Relaxed crystal structures

NaBiS2 (Fd-3m), relaxed in r2SCAN+rVV10:
{"group": "Fd-3m", "origin": 2, "cell": {"a": 11.433}, "sites": [["Bi", "16c", 0, 0, 0], ["Na", "16d", 0.5, 0.5, 0.5], ["S", "32e", 0.2476, 0.2476, 0.2476]]}

AgBiS2 (Fd-3m), relaxed in r2SCAN+rVV10:
{"group": "Fd-3m", "origin": 2, "cell": {"a": 11.2}, "sites": [["Bi", "16c", 0, 0, 0], ["Ag", "16d", 0.5, 0.5, 0.5], ["S", "32e", 0.2527, 0.2527, 0.2527]]}

LiBiS2 (Fd-3m), relaxed in r2SCAN+rVV10:
{"group": "Fd-3m", "origin": 2, "cell": {"a": 11.08}, "sites": [["Bi", "16c", 0, 0, 0], ["Li", "16d", 0.5, 0.5, 0.5], ["S", "32e", 0.2542, 0.2542, 0.2542]]}

LiBiS2 (C2/c), relaxed in r2SCAN+rVV10:
{"group": "C2/c", "cell": {"a": 7.814, "b": 15.814, "c": 6.809, "beta": 125.82}, "sites": [["Bi", "4e", 0, 0.9387, 0.25], ["Bi", "4e", 0, 0.1858, 0.25], ["Li", "4e", 0, 0.4282, 0.25], ["Li", "4e", 0, 0.6966, 0.25], ["S", "8f", 0.2613, 0.0621, 0.2606], ["S", "8f", 0.2446, 0.3128, 0.2405]]}

LiBiS2 (Cmme), relaxed in r2SCAN+rVV10:
{"group": "Cmme", "cell": {"a": 7.86, "b": 15.688, "c": 11.061}, "sites": [["Bi", "4e", 0.25, 0.25, 0], ["Bi", "4b", 0.25, 0, 0.5], ["Bi", "8m", 0, 0.1261, 0.7489], ["Li", "4a", 0.25, 0, 0], ["Li", "4f", 0.25, 0.25, 0.5], ["Li", "8m", 0, 0.117, 0.2465], ["S", "8m", 0, 0.1214, 0.0042], ["S", "8m", 0, 0.1291, 0.4954], ["S", "8n", 0.2558, 0.25, 0.745], ["S", "8l", 0.25, 0, 0.7545]]}

NaBiS2 (Cmme), relaxed in r2SCAN+rVV10:
{"group": "Cmme", "cell": {"a": 8.071, "b": 16.116, "c": 11.461}, "sites": [["Bi", "4e", 0.25, 0.25, 0], ["Bi", "4b", 0.25, 0, 0.5], ["Bi", "8m", 0, 0.1238, 0.7511], ["Na", "4a", 0.25, 0, 0], ["Na", "4f", 0.25, 0.25, 0.5], ["Na", "8m", 0, 0.1246, 0.2517], ["S", "8m", 0, 0.1274, 0.9986], ["S", "8m", 0, 0.1232, 0.5063], ["S", "8n", 0.2408, 0.25, 0.7524], ["S", "8l", 0.25, 0, 0.7466]]}
